Relaxed structures from a DFT study of O on As's site in In3AlAs4 (P-43m)

They can include metastable forms and reference structures, such as a clean host or a free molecule. Learned potentials proposed many of the starting structures, and made any amorphous part.

A periodic cell (Al12As47In36O, charge +1), relaxed in r2SCAN+rVV10:
96
Lattice="5.9727 11.9455 5.9727 5.9727 5.9727 -11.9455 -5.9727 11.9455 -5.9727" pbc="T T T"
Al 0.205 18.115 -17.579
O 1.183 19.09 -16.389
In 2.774 17.998 -15.1
As 1.401 16.505 -13.424
In 3.004 14.96 -11.982
In 3.002 20.898 -11.962
Al -0.001 11.939 -11.933
Al 5.982 11.959 -11.931
Al 0.003 17.908 -11.948
As 4.609 10.435 -10.548
As 1.465 13.369 -10.527
As -1.43 16.486 -10.519
As 4.548 16.505 -10.532
As 1.436 19.341 -10.533
As 4.55 22.45 -10.527
In 6.065 8.737 -9.127
In 3.045 11.909 -8.973
In 0.032 14.947 -8.964
In 5.989 14.955 -8.971
In 2.993 17.929 -8.963
In 0.018 20.901 -8.973
In 5.978 20.892 -8.97
In 2.983 23.878 -8.975
In 8.951 23.884 -8.962
In 5.937 26.849 -8.96
In 8.956 11.98 -8.945
In 9.014 17.937 -8.903
As 4.571 7.361 -7.452
As 7.412 10.408 -7.517
As 1.435 10.517 -7.418
As -1.425 13.335 -7.419
As 4.572 13.37 -7.423
As 1.442 16.505 -7.388
As 7.415 16.503 -7.395
As 4.548 19.348 -7.398
As 1.434 22.456 -7.406
As 7.392 22.46 -7.401
As 4.532 25.295 -7.392
As 10.621 19.316 -7.27
In -2.804 15.11 -6.136
In 3.027 8.964 -6.014
Al 0.022 11.941 -5.965
Al 6.005 11.893 -6.048
In 3.01 14.924 -5.987
In 8.999 14.968 -5.972
Al 5.977 17.922 -5.969
Al 0.029 17.962 -5.964
In 2.991 20.904 -5.971
In 8.953 20.889 -6.004
As 1.423 7.429 -4.565
As 4.576 10.513 -4.573
As -1.5 10.572 -4.575
As 7.427 13.35 -4.6
As 1.449 13.372 -4.558
As 4.555 16.482 -4.552
As -1.385 16.524 -4.492
As 10.564 16.533 -4.53
As 7.407 19.345 -4.541
As 1.424 19.396 -4.492
As 4.542 22.461 -4.529
In 2.996 6.002 -2.996
In -0.03 9.005 -2.998
In 3.013 11.939 -3.011
In 0.028 14.902 -2.971
In 5.978 14.891 -3.022
In 2.987 17.905 -2.996
In 8.934 17.878 -2.986
In 5.97 20.889 -2.986
In 2.945 23.86 -2.987
In 0.008 20.984 -2.907
As -1.517 13.351 -1.53
As 1.392 4.54 -1.446
As -1.42 7.395 -1.443
As 4.551 7.417 -1.426
As 1.436 10.53 -1.447
As 4.55 13.365 -1.438
As 1.436 16.479 -1.424
As 7.38 16.458 -1.433
As 4.545 19.327 -1.429
As -1.41 19.355 -1.414
As 1.411 22.572 -1.294
In 2.998 8.986 0.003
Al -0.025 11.949 -0.047
Al 5.98 11.94 -0.01
In 2.991 14.916 0.002
In 8.955 14.923 -0.003
Al 0.01 17.906 0.005
Al 5.972 17.899 0.004
In 2.977 20.89 -0.03
As 1.442 7.42 1.421
As 4.559 10.538 1.445
As 1.436 13.351 1.428
As 7.397 13.369 1.425
As 4.546 16.475 1.441
As 1.429 19.346 1.429
In 5.938 14.882 2.992

A periodic cell (Al6As23In18O, charge +1), relaxed in r2SCAN+rVV10:
48
Lattice="-5.9727 -5.9727 5.9727 -5.9727 5.9727 5.9727 -5.9727 0 -11.9455" pbc="T T T"
As -7.357 -1.382 -10.486
As -7.343 1.395 -7.438
In -8.712 -2.781 -6.172
In -8.905 3.015 -6.052
Al -5.898 0.04 -5.954
Al -11.924 0.028 -5.931
Al -11.727 -5.763 -5.588
As -13.323 -1.489 -4.558
As -10.454 1.463 -4.561
As -7.327 -1.384 -4.488
As -4.495 1.475 -4.488
O -10.765 -4.79 -4.421
In -11.863 -3.181 -3.154
In -8.952 0.027 -2.963
In -11.933 2.982 -2.996
In -2.934 0.03 -2.886
As -10.503 -1.538 -1.533
As -13.362 1.363 -1.467
As -10.505 4.589 -1.478
As -4.536 -1.428 -1.412
As -7.371 1.442 -1.42
As -16.508 -1.299 -1.285
Al -11.893 -0.052 -0.05
In -8.92 -2.979 -0.003
Al -5.938 0.028 0.043
In -8.903 3.053 -0.022
As -13.423 -1.355 1.399
As -7.363 -1.443 1.449
As -10.466 1.432 1.359
As -4.542 1.496 1.501
As -7.387 4.61 1.454
In -15.143 0.113 2.794
In -5.988 -3.074 2.989
In -11.979 -2.931 2.974
In -8.931 0.017 2.972
In -2.998 -0.022 2.998
In -11.894 2.939 2.985
In -5.967 3.091 3.073
As -13.464 1.417 4.431
As -10.51 -1.405 4.52
As -4.597 -1.462 4.557
As -7.375 1.439 4.555
As -7.284 -4.576 4.7
In -8.964 -2.989 5.94
Al -11.968 0.025 5.912
In -8.908 3.023 5.981
As -10.487 1.422 7.363
In -8.981 -0.076 8.938

A periodic cell (Al12As47In36O, charge +1), relaxed in r2SCAN+rVV10:
96
Lattice="5.9727 11.9455 5.9727 5.9727 5.9727 -11.9455 -5.9727 11.9455 -5.9727" pbc="T T T"
Al 0.182 18.09 -17.558
O 1.137 19.04 -16.359
In 2.744 17.98 -15.097
As 4.435 19.305 -13.476
As 1.383 16.485 -13.414
As 4.548 25.31 -13.356
In 2.993 14.945 -11.979
In 2.99 20.885 -11.959
Al 5.97 11.945 -11.927
Al -0.013 17.892 -11.941
Al 5.969 23.864 -11.936
As 4.598 10.42 -10.545
As 1.458 13.351 -10.527
As -1.445 16.469 -10.512
As 4.535 16.492 -10.53
As 1.421 19.329 -10.532
As 7.397 19.309 -10.515
As 4.535 22.437 -10.522
As 7.388 25.303 -10.513
In 6.044 8.72 -9.117
In 3.033 11.892 -8.969
In 0.026 14.928 -8.966
In 5.976 14.942 -8.972
In 2.977 17.914 -8.963
In 0 20.883 -8.97
In 5.965 20.876 -8.969
In 2.968 23.863 -8.968
In 8.936 23.867 -8.957
In 5.921 26.829 -8.952
In 8.94 11.965 -8.941
In 8.998 17.919 -8.898
As 7.397 10.393 -7.513
As 4.554 7.345 -7.444
As 1.419 10.503 -7.414
As -1.435 13.324 -7.419
As 4.56 13.357 -7.424
As 1.427 16.492 -7.385
As 7.397 16.488 -7.391
As 4.534 19.332 -7.399
As 1.416 22.438 -7.403
As 7.377 22.443 -7.396
As 4.518 25.277 -7.383
As 10.606 19.298 -7.263
In -2.771 15.141 -6.162
In 3.011 8.952 -6.01
Al 0.009 11.93 -5.96
Al 5.989 11.879 -6.046
In 2.997 14.911 -5.986
In 8.981 14.95 -5.971
Al 5.961 17.907 -5.965
Al 0.026 17.957 -5.958
In 2.982 20.894 -5.97
In 8.939 20.875 -6
Al 5.959 23.867 -5.952
As 1.406 7.419 -4.564
As 4.561 10.499 -4.57
As -1.516 10.563 -4.57
As 7.412 13.333 -4.597
As 1.437 13.36 -4.554
As -1.381 16.524 -4.482
As 4.539 16.468 -4.547
As 10.541 16.507 -4.522
As 7.392 19.329 -4.539
As 1.418 19.389 -4.487
As 4.527 22.447 -4.518
In 2.979 5.994 -2.998
In -0.048 8.992 -2.994
In 2.999 11.924 -3.008
In 0.014 14.882 -2.965
In 5.964 14.876 -3.019
In 2.974 17.892 -2.991
In 8.918 17.863 -2.98
In 5.957 20.872 -2.981
In 2.925 23.846 -2.978
In -0.006 20.969 -2.9
As 1.382 4.53 -1.445
As -1.434 7.379 -1.439
As 4.536 7.401 -1.42
As 1.422 10.515 -1.445
As 4.537 13.348 -1.434
As 7.365 16.443 -1.426
As 1.422 16.464 -1.421
As 4.534 19.31 -1.422
As 1.393 22.556 -1.283
In 2.982 8.971 0.007
Al -0.04 11.936 -0.046
Al 5.965 11.922 -0.006
In 2.979 14.902 0.004
In 8.941 14.908 0.002
Al 5.957 17.881 0.012
In 2.966 20.877 -0.025
As 1.428 7.403 1.424
As 4.545 10.52 1.45
As 7.381 13.352 1.427
As 4.532 16.456 1.45
In 5.927 14.861 3

A periodic cell (Al12As47In36O, charge -1), relaxed in r2SCAN+rVV10:
96
Lattice="5.9727 11.9455 5.9727 5.9727 5.9727 -11.9455 -5.9727 11.9455 -5.9727" pbc="T T T"
O 0.667 19.186 -16.55
In 2.98 11.977 -14.926
In 0.016 14.999 -14.916
As 1.53 16.698 -13.595
In 2.976 15.042 -12.087
Al 0.043 17.893 -12.01
In 3.019 20.878 -12.021
Al -0.022 11.979 -11.929
Al 5.862 6.152 -11.712
As 4.545 10.479 -10.57
As 1.44 13.451 -10.568
As 4.555 16.497 -10.559
As 1.442 19.345 -10.564
As -1.41 16.499 -10.534
As 4.528 22.46 -10.548
As 7.388 25.35 -10.515
In 5.938 8.73 -9.185
In 2.998 11.954 -9.018
In 5.97 14.904 -9.013
In 3.001 17.924 -8.993
In 0.019 20.885 -8.984
In 5.964 20.906 -8.981
In 2.999 23.908 -8.976
In -3.012 11.966 -8.892
In -0.018 14.943 -8.939
As 7.385 10.371 -7.58
As 4.545 7.353 -7.441
As 1.471 10.493 -7.439
As 4.564 13.346 -7.433
As -1.427 13.383 -7.36
As 1.458 16.505 -7.408
As 7.382 16.465 -7.435
As 4.547 19.347 -7.407
As 10.476 19.339 -7.398
As 1.44 22.468 -7.419
As 7.352 22.503 -7.418
As 4.546 25.356 -7.405
Al 5.996 11.833 -6.084
In 2.976 2.988 -5.952
In 3.001 8.908 -5.98
In -3.002 9.006 -5.966
Al 0.018 11.893 -6.02
In 2.994 14.897 -5.993
In 8.939 14.896 -6.002
Al 0.046 17.935 -5.95
Al 5.971 17.898 -5.989
In 3.004 20.923 -5.969
In 8.904 20.914 -6.021
Al -0.013 5.958 -5.943
In -2.994 14.539 -5.507
As 4.559 10.491 -4.577
As 7.376 13.308 -4.614
As 1.416 13.366 -4.569
As -1.375 16.48 -4.576
As 4.535 16.479 -4.561
As 7.376 19.344 -4.558
As 1.455 7.347 -4.506
As -1.455 10.571 -4.544
As 10.436 16.456 -4.539
As 1.439 19.409 -4.502
As 4.524 22.496 -4.515
In -3.068 12.429 -3.427
In -0.025 8.972 -3.014
In 2.996 11.942 -3.03
In 0.026 14.948 -2.961
In 5.966 14.886 -3.027
In -2.94 17.877 -3.026
In 3.006 17.934 -2.983
In 8.9 17.878 -2.975
In 5.956 20.898 -2.989
In 0.03 2.993 -2.9
In 2.988 5.869 -2.886
In 0.021 20.983 -2.897
As 1.454 10.503 -1.458
As -1.41 13.331 -1.475
As -1.397 7.389 -1.42
As 4.581 7.388 -1.43
As 4.548 13.351 -1.439
As 1.472 16.504 -1.412
As 7.351 16.457 -1.424
As -1.418 19.33 -1.436
As 4.541 19.36 -1.398
As 1.364 22.604 -1.28
As 1.565 4.339 -1.231
Al 0.052 5.903 -0.03
In 3.008 8.944 -0.012
Al 0.026 11.944 -0.036
Al 5.983 11.938 0.004
In 3.021 14.931 0.015
Al 0.016 17.918 0.007
As 1.448 7.373 1.401
As 4.552 10.512 1.433
As 1.436 13.375 1.415
As 7.386 13.377 1.448
As 4.556 16.483 1.485
In 2.979 11.936 2.98

A periodic cell (Al6As23In18O, charge -1), relaxed in r2SCAN+rVV10:
48
Lattice="-5.9727 -5.9727 5.9727 -5.9727 5.9727 5.9727 -5.9727 0 -11.9455" pbc="T T T"
As -7.382 -1.395 -10.504
In -8.94 -0.065 -8.851
As -7.327 1.469 -7.45
As -10.456 -1.546 -7.237
Al -5.986 -0.002 -5.982
In -8.91 3.03 -5.966
Al -11.915 -5.856 -5.919
Al -11.914 -0.023 -5.93
In -9.162 -3.29 -5.605
O -10.915 -4.758 -4.921
As -7.422 -1.475 -4.561
As -13.238 -1.539 -4.483
As -10.494 1.456 -4.515
As -4.592 1.497 -4.538
In -11.595 -3.274 -3.194
In -5.976 -2.983 -2.958
In -8.933 -0.018 -2.974
In -3.029 0.037 -3.004
In -14.818 -0.061 -2.934
In -11.939 3.038 -2.931
As -10.457 4.724 -1.541
As -10.505 -1.475 -1.448
As -16.49 -1.386 -1.384
As -4.527 -1.418 -1.412
As -7.386 1.455 -1.425
As -13.402 1.474 -1.334
In -8.955 3.087 -0.077
In -8.906 -2.99 -0.003
Al -11.936 -0.016 -0.008
Al -5.947 0.03 0.028
As -10.483 1.481 1.392
As -7.397 4.575 1.442
As -7.361 -1.426 1.456
As -13.476 -1.266 1.486
As -4.508 1.421 1.504
In -15.172 0.506 2.729
In -5.928 -2.982 3.036
In -12.003 -2.879 2.993
In -8.941 0.035 2.975
In -5.963 3.019 3.019
As -7.42 -4.544 4.526
As -10.486 -1.404 4.569
As -13.347 1.397 4.559
As -7.372 1.426 4.572
In -8.924 -2.985 6.003
Al -11.9 0.037 6.015
In -8.932 2.996 6
As -10.433 1.413 7.474

A periodic cell (Al6As23In18O, charge +1), relaxed in HSE06:
48
Lattice="-5.9727 -5.9727 5.9727 -5.9727 5.9727 5.9727 -5.9727 0 -11.9455" pbc="T T T"
As -7.303 -1.325 -10.509
In -8.969 -0.073 -8.922
As -10.553 -1.512 -7.351
As -7.369 1.394 -7.443
Al -11.942 0.006 -5.965
Al -5.996 -0.032 -5.951
In -8.955 2.989 -6.029
In -9.09 -3.142 -5.899
Al -11.683 -5.697 -5.7
O -10.599 -4.622 -4.624
As -7.474 -1.513 -4.541
As -10.506 1.439 -4.539
As -4.556 1.422 -4.505
In -11.876 -3.14 -3.132
In -8.949 0.004 -2.986
In -11.984 2.992 -2.981
In -2.947 0.016 -2.92
As -10.504 -1.519 -1.518
As -10.537 4.595 -1.487
As -4.537 -1.419 -1.414
As -13.429 1.396 -1.425
As -7.399 1.44 -1.433
As -16.494 -1.317 -1.326
Al -11.934 -0.033 -0.065
In -8.97 -3.014 0.001
Al -5.971 0.016 0.032
In -8.93 3.041 -0.033
As -7.408 -1.453 1.426
As -13.42 -1.389 1.381
As -10.499 1.439 1.368
As -7.392 4.59 1.434
As -4.549 1.444 1.507
In -15.059 0.077 2.837
In -5.992 -3.031 2.972
In -11.977 -2.947 2.982
In -8.951 0.017 2.961
In -11.916 2.983 2.974
In -5.975 3.067 3.047
As -10.513 -1.417 4.523
As -13.437 1.439 4.455
As -7.394 1.443 4.544
As -7.312 -4.55 4.645
Al -11.951 0.024 5.928
In -8.988 -3.019 5.951
In -8.89 3.052 5.977
As -7.367 -1.502 7.366
As -10.47 1.445 7.37
In -8.955 -0.067 8.93

A periodic cell (Al6As23In18O, net moment 1 μB), relaxed in HSE06:
48
Lattice="-5.9727 -5.9727 5.9727 -5.9727 5.9727 5.9727 -5.9727 0 -11.9455" pbc="T T T"
As -7.34 -1.363 -10.517
In -8.958 -0.069 -8.907
As -7.356 1.42 -7.454
As -10.515 -1.522 -7.328
Al -11.939 -0.013 -5.965
Al -5.993 -0.031 -5.977
In -8.939 2.992 -6.015
Al -11.77 -5.764 -5.787
In -9.138 -3.209 -5.797
O -10.715 -4.684 -4.726
As -13.318 -1.511 -4.551
As -7.459 -1.506 -4.569
As -10.508 1.437 -4.543
As -4.565 1.437 -4.529
In -11.782 -3.196 -3.183
In -14.894 -0.059 -2.991
In -8.95 -0.019 -2.999
In -2.975 0.014 -2.96
In -11.969 2.998 -2.972
As -10.518 -1.509 -1.508
As -10.506 4.624 -1.515
As -16.494 -1.351 -1.358
As -4.541 -1.427 -1.426
As -13.422 1.426 -1.401
As -7.404 1.435 -1.445
Al -11.945 -0.038 -0.055
In -8.947 3.045 -0.056
In -8.956 -3.011 -0.022
Al -5.969 0.015 0.017
As -13.437 -1.367 1.412
As -7.403 -1.45 1.422
As -10.503 1.445 1.369
As -7.396 4.571 1.428
As -4.538 1.43 1.492
In -15.116 0.211 2.766
In -5.976 -3.008 2.986
In -11.985 -2.94 2.973
In -8.957 0.016 2.955
In -11.942 2.98 2.976
In -5.972 3.04 3.029
As -10.509 -1.423 4.529
As -13.413 1.412 4.479
As -7.395 1.429 4.542
As -7.353 -4.554 4.594
Al -11.94 0.023 5.948
In -8.969 -3.008 5.962
In -8.914 3.025 5.977
As -10.468 1.431 7.402

A periodic cell (Al6As23In18O, charge -1), relaxed in HSE06:
48
Lattice="-5.9727 -5.9727 5.9727 -5.9727 5.9727 5.9727 -5.9727 0 -11.9455" pbc="T T T"
As -7.441 -1.4 -10.472
In -9.034 -0.144 -8.799
As -7.436 1.43 -7.428
As -10.443 -1.655 -7.135
Al -5.943 -0.012 -6.058
Al -11.924 -0.039 -5.954
In -8.978 3.043 -5.984
Al -12.069 -5.69 -5.782
In -9.076 -3.513 -5.444
O -11.302 -4.473 -4.784
As -7.39 -1.49 -4.66
As -4.547 1.454 -4.598
As -10.509 1.449 -4.535
In -12.008 -3.181 -3.22
In -8.889 -0.043 -3.075
In -5.936 -2.947 -3.034
In -3.018 0.008 -3.032
In -11.917 3.057 -2.957
In -14.914 0.021 -2.892
As -10.382 4.763 -1.652
As -10.482 -1.575 -1.63
As -7.401 1.437 -1.463
As -4.523 -1.412 -1.424
As -13.358 1.482 -1.376
As -16.562 -1.271 -1.284
In -8.914 -2.999 -0.06
Al -11.881 -0.073 -0.145
In -8.955 3.097 -0.127
Al -5.962 0.042 0.026
As -10.482 1.462 1.315
As -13.321 -1.406 1.373
As -7.389 -1.431 1.432
As -7.389 4.553 1.425
As -4.536 1.426 1.549
In -14.812 0.408 2.645
In -8.95 0.05 2.942
In -11.942 -2.967 2.956
In -5.959 -2.944 3.063
In -5.957 3.069 3.072
As -7.49 -4.513 4.499
As -10.514 -1.4 4.519
As -13.272 1.446 4.539
As -7.391 1.432 4.56
In -9.011 -2.985 5.979
Al -11.902 0.032 6.002
In -8.953 2.993 6.001
As -7.456 -1.42 7.413
As -10.495 1.454 7.475

A periodic cell (Al6As23In18O, charge -3), relaxed in HSE06:
48
Lattice="-5.9727 -5.9727 5.9727 -5.9727 5.9727 5.9727 -5.9727 0 -11.9455" pbc="T T T"
As -7.375 -1.329 -10.523
In -9.004 -0.09 -8.824
As -7.451 1.47 -7.419
As -10.399 -1.635 -7.189
Al -6.059 -0.014 -6.011
Al -11.905 -0.105 -5.922
In -8.952 3.036 -5.936
In -9.098 -3.614 -5.549
O -11.229 -4.444 -5.326
As -7.481 -1.477 -4.601
As -4.629 1.498 -4.626
As -10.519 1.448 -4.526
As -13.163 -1.646 -4.427
In -11.505 -3.613 -3.136
In -3.122 0.005 -3.112
In -6.013 -2.915 -2.973
In -14.773 -0.1 -3.008
In -8.943 -0.011 -2.976
In -11.924 3.058 -2.975
As -10.452 4.737 -1.555
As -10.567 -1.45 -1.495
As -4.538 -1.403 -1.397
As -16.492 -1.348 -1.405
As -13.359 1.46 -1.445
As -7.39 1.476 -1.426
In -9.021 3.061 -0.089
In -8.959 -2.887 -0.013
Al -11.935 -0.01 -0.03
Al -5.959 0.065 0.034
As -10.527 1.487 1.425
As -7.415 4.539 1.42
As -7.358 -1.392 1.473
As -13.484 -1.264 1.497
As -4.504 1.442 1.492
In -15.071 0.664 2.8
In -12.01 -2.899 2.941
In -8.963 0.05 2.995
In -5.956 3.022 3.031
In -5.922 -2.96 3.061
As -7.564 -4.529 4.37
As -10.51 -1.422 4.568
As -7.367 1.415 4.593
As -13.329 1.49 4.626
Al -6.056 -5.76 5.86
In -8.89 -2.96 6.006
Al -11.912 0.038 6.011
In -8.916 3.018 6.019
As -10.444 1.42 7.469

A periodic cell (Al6As23In18O, charge -2, net moment 1 μB), relaxed in HSE06:
48
Lattice="-5.9727 -5.9727 5.9727 -5.9727 5.9727 5.9727 -5.9727 0 -11.9455" pbc="T T T"
In -8.998 -0.091 -8.844
As -7.417 1.456 -7.436
As -10.439 -1.607 -7.211
Al -6.042 -0.025 -6.009
In -8.948 3.048 -5.959
Al -11.922 -0.074 -5.93
In -9.153 -3.495 -5.582
O -11.198 -4.506 -5.174
As -7.475 -1.499 -4.597
As -4.635 1.495 -4.607
As -13.22 -1.597 -4.453
As -10.515 1.454 -4.535
In -11.595 -3.471 -3.18
In -3.106 0.016 -3.089
In -5.999 -2.948 -2.978
In -14.808 -0.077 -2.979
In -8.947 -0.021 -2.997
In -11.939 3.052 -2.971
As -10.461 4.728 -1.56
As -10.546 -1.481 -1.505
As -4.544 -1.409 -1.413
As -16.512 -1.345 -1.396
As -13.383 1.464 -1.404
As -7.403 1.465 -1.447
In -8.997 3.07 -0.092
In -8.947 -2.936 -0.018
Al -11.94 -0.025 -0.041
Al -5.968 0.054 0.02
As -1.423 -1.357 1.419
As -10.517 1.48 1.394
As -7.417 4.552 1.424
As -7.376 -1.403 1.454
As -13.485 -1.26 1.484
As -4.52 1.435 1.495
In -15.095 0.607 2.799
In -5.943 -2.964 3.038
In -12.014 -2.888 2.953
In -8.963 0.048 2.978
In -5.971 3.025 3.029
As -7.54 -4.528 4.406
As -10.508 -1.413 4.558
As -7.381 1.417 4.58
As -13.325 1.455 4.605
Al -6.057 -5.772 5.915
In -8.923 -2.97 5.998
Al -11.909 0.032 6.013
In -8.938 3.007 6.002
As -10.45 1.419 7.469

A periodic cell (Al6As23In18O, charge +1), relaxed in DD-RSH-CAM:
48
Lattice="-5.9727 -5.9727 5.9727 -5.9727 5.9727 5.9727 -5.9727 0 -11.9455" pbc="T T T"
As -7.296 -1.318 -10.514
In -8.969 -0.077 -8.919
As -7.363 1.391 -7.443
As -10.555 -1.514 -7.344
Al -11.941 0.006 -5.964
Al -5.997 -0.034 -5.95
In -8.954 2.989 -6.034
In -9.098 -3.152 -5.89
Al -11.676 -5.689 -5.692
O -10.595 -4.618 -4.621
As -13.334 -1.504 -4.581
As -7.475 -1.514 -4.546
As -10.508 1.439 -4.542
As -4.561 1.417 -4.506
In -11.868 -3.149 -3.14
In -8.949 0.004 -2.986
In -11.987 2.992 -2.98
In -2.945 0.018 -2.917
As -10.509 -1.521 -1.519
As -10.539 4.602 -1.489
As -4.541 -1.416 -1.411
As -13.431 1.394 -1.42
As -7.395 1.437 -1.43
As -16.5 -1.309 -1.318
Al -11.934 -0.035 -0.068
In -8.971 -3.015 0.001
Al -5.97 0.017 0.033
In -8.931 3.045 -0.035
As -7.406 -1.451 1.423
As -13.422 -1.383 1.378
As -10.502 1.436 1.361
As -7.389 4.595 1.432
As -4.551 1.441 1.509
In -15.067 0.087 2.828
In -5.992 -3.032 2.972
In -11.98 -2.945 2.98
In -8.951 0.018 2.96
In -11.916 2.982 2.973
In -5.974 3.071 3.05
As -10.515 -1.414 4.526
As -13.438 1.434 4.454
As -7.39 1.44 4.547
As -7.304 -4.557 4.653
Al -11.952 0.025 5.926
In -8.987 -3.021 5.951
In -8.887 3.055 5.978
As -10.472 1.441 7.366
In -8.954 -0.071 8.93

A periodic cell (Al6As23In18O, net moment 1 μB), relaxed in DD-RSH-CAM:
48
Lattice="-5.9727 -5.9727 5.9727 -5.9727 5.9727 5.9727 -5.9727 0 -11.9455" pbc="T T T"
As -7.334 -1.357 -10.521
In -8.957 -0.072 -8.903
As -7.349 1.421 -7.456
As -10.515 -1.524 -7.32
Al -11.938 -0.015 -5.964
Al -5.994 -0.032 -5.979
In -8.938 2.992 -6.018
Al -11.763 -5.758 -5.78
In -9.146 -3.217 -5.786
O -10.712 -4.684 -4.724
As -13.311 -1.513 -4.55
As -7.459 -1.506 -4.577
As -10.511 1.436 -4.546
As -4.57 1.434 -4.532
In -11.771 -3.204 -3.191
In -14.892 -0.061 -2.991
In -8.951 -0.022 -3
In -2.974 0.016 -2.958
In -11.971 2.998 -2.97
As -10.526 -1.51 -1.508
As -10.507 4.632 -1.518
As -4.544 -1.425 -1.423
As -16.498 -1.345 -1.352
As -13.424 1.427 -1.395
As -7.402 1.432 -1.443
Al -11.947 -0.038 -0.057
In -8.948 3.048 -0.059
In -8.958 -3.012 -0.023
Al -5.968 0.016 0.018
As -13.439 -1.36 1.411
As -7.4 -1.448 1.418
As -10.507 1.443 1.362
As -7.393 4.575 1.425
As -4.54 1.427 1.493
In -15.124 0.221 2.758
In -5.975 -3.009 2.987
In -11.988 -2.937 2.972
In -8.957 0.018 2.953
In -11.944 2.979 2.975
In -5.971 3.043 3.032
As -10.511 -1.42 4.531
As -13.414 1.405 4.478
As -7.391 1.425 4.546
As -7.347 -4.56 4.601
Al -11.94 0.024 5.947
In -8.968 -3.009 5.963
In -8.912 3.027 5.978
As -10.47 1.428 7.399

A periodic cell (Al6As23In18O, charge -1), relaxed in DD-RSH-CAM:
48
Lattice="-5.9727 -5.9727 5.9727 -5.9727 5.9727 5.9727 -5.9727 0 -11.9455" pbc="T T T"
As -7.428 -1.386 -10.481
In -9.029 -0.147 -8.794
As -7.421 1.433 -7.431
As -10.45 -1.651 -7.125
Al -5.945 -0.01 -6.057
In -8.974 3.044 -5.984
Al -11.926 -0.04 -5.949
Al -12.049 -5.678 -5.773
In -9.114 -3.503 -5.45
O -11.277 -4.478 -4.79
As -7.393 -1.494 -4.684
As -4.555 1.451 -4.6
As -10.515 1.445 -4.539
In -11.976 -3.209 -3.246
In -8.886 -0.049 -3.08
In -5.943 -2.95 -3.039
In -3.017 0.007 -3.031
In -11.922 3.056 -2.955
In -14.906 0.018 -2.889
As -10.493 -1.577 -1.633
As -10.39 4.773 -1.648
As -7.396 1.428 -1.458
As -4.533 -1.409 -1.42
As -13.363 1.489 -1.359
As -16.566 -1.256 -1.269
Al -11.884 -0.075 -0.15
In -8.915 -3 -0.062
In -8.956 3.098 -0.132
Al -5.96 0.043 0.029
As -10.489 1.455 1.302
As -13.327 -1.389 1.375
As -7.383 -1.427 1.425
As -7.383 4.556 1.419
As -4.54 1.42 1.552
In -14.845 0.413 2.651
In -8.952 0.052 2.938
In -11.948 -2.963 2.958
In -5.961 -2.945 3.063
In -5.955 3.076 3.08
As -7.48 -4.521 4.511
As -10.518 -1.393 4.526
As -13.273 1.431 4.54
As -7.383 1.423 4.564
In -9.011 -2.986 5.983
Al -11.9 0.034 6.004
In -8.948 2.995 5.999
As -7.441 -1.425 7.416
As -10.494 1.448 7.473

A periodic cell (Al6As23In18O, charge -3), relaxed in DD-RSH-CAM:
48
Lattice="-5.9727 -5.9727 5.9727 -5.9727 5.9727 5.9727 -5.9727 0 -11.9455" pbc="T T T"
As -7.367 -1.321 -10.526
In -9.003 -0.092 -8.824
As -7.448 1.474 -7.421
As -10.394 -1.634 -7.18
Al -6.063 -0.014 -6.016
Al -11.903 -0.108 -5.921
In -8.952 3.037 -5.935
In -9.104 -3.613 -5.55
O -11.223 -4.439 -5.319
As -7.485 -1.479 -4.614
As -4.635 1.495 -4.633
As -10.523 1.446 -4.529
As -13.155 -1.646 -4.424
In -11.507 -3.612 -3.143
In -3.124 0.003 -3.114
In -6.017 -2.915 -2.976
In -14.771 -0.101 -3.006
In -8.945 -0.014 -2.978
In -11.923 3.06 -2.975
As -10.452 4.743 -1.555
As -10.58 -1.452 -1.501
As -4.541 -1.402 -1.393
As -16.494 -1.34 -1.397
As -13.36 1.465 -1.442
As -7.389 1.471 -1.424
In -9.024 3.06 -0.091
In -8.962 -2.887 -0.016
Al -11.94 -0.01 -0.034
Al -5.957 0.065 0.035
As -10.534 1.483 1.421
As -7.412 4.538 1.417
As -7.354 -1.391 1.47
As -13.484 -1.258 1.497
As -4.504 1.441 1.492
In -15.072 0.659 2.8
In -12.011 -2.9 2.94
In -8.964 0.051 2.995
In -5.954 3.023 3.035
In -5.918 -2.959 3.064
As -7.56 -4.533 4.373
As -10.512 -1.422 4.572
As -7.362 1.41 4.599
As -13.328 1.483 4.627
Al -6.049 -5.751 5.868
In -8.886 -2.96 6.009
Al -11.911 0.036 6.012
In -8.913 3.019 6.021
As -10.444 1.416 7.468

A periodic cell (Al6As23In18O, charge -2, net moment 1 μB), relaxed in DD-RSH-CAM:
48
Lattice="-5.9727 -5.9727 5.9727 -5.9727 5.9727 5.9727 -5.9727 0 -11.9455" pbc="T T T"
As -7.383 -1.345 -10.529
In -8.995 -0.094 -8.839
As -7.406 1.463 -7.442
As -10.442 -1.608 -7.207
Al -6.046 -0.022 -6.011
In -8.946 3.048 -5.964
Al -11.92 -0.074 -5.928
In -9.169 -3.5 -5.586
O -11.183 -4.498 -5.175
As -7.483 -1.501 -4.615
As -4.637 1.489 -4.607
As -13.21 -1.598 -4.456
As -10.519 1.455 -4.54
In -11.589 -3.486 -3.206
In -3.098 0.016 -3.083
In -6.004 -2.946 -2.989
In -14.804 -0.085 -2.976
In -8.955 -0.028 -2.999
In -11.943 3.05 -2.969
As -10.466 4.733 -1.557
As -10.568 -1.487 -1.512
As -4.55 -1.404 -1.413
As -16.517 -1.334 -1.384
As -13.389 1.466 -1.395
As -7.406 1.456 -1.443
In -9.001 3.07 -0.094
In -8.957 -2.932 -0.021
Al -11.945 -0.027 -0.043
Al -5.967 0.057 0.021
As -7.377 -1.397 1.449
As -10.524 1.474 1.385
As -7.412 4.551 1.421
As -13.482 -1.26 1.483
As -4.521 1.431 1.498
In -15.079 0.588 2.812
In -5.942 -2.964 3.033
In -12.017 -2.894 2.954
In -8.969 0.046 2.978
In -5.97 3.025 3.035
As -7.529 -4.528 4.417
As -10.517 -1.41 4.564
As -7.38 1.409 4.583
As -13.322 1.455 4.61
Al -6.037 -5.746 5.936
In -8.926 -2.967 6
Al -11.908 0.035 6.018
In -8.932 3.014 5.999
As -10.443 1.417 7.468
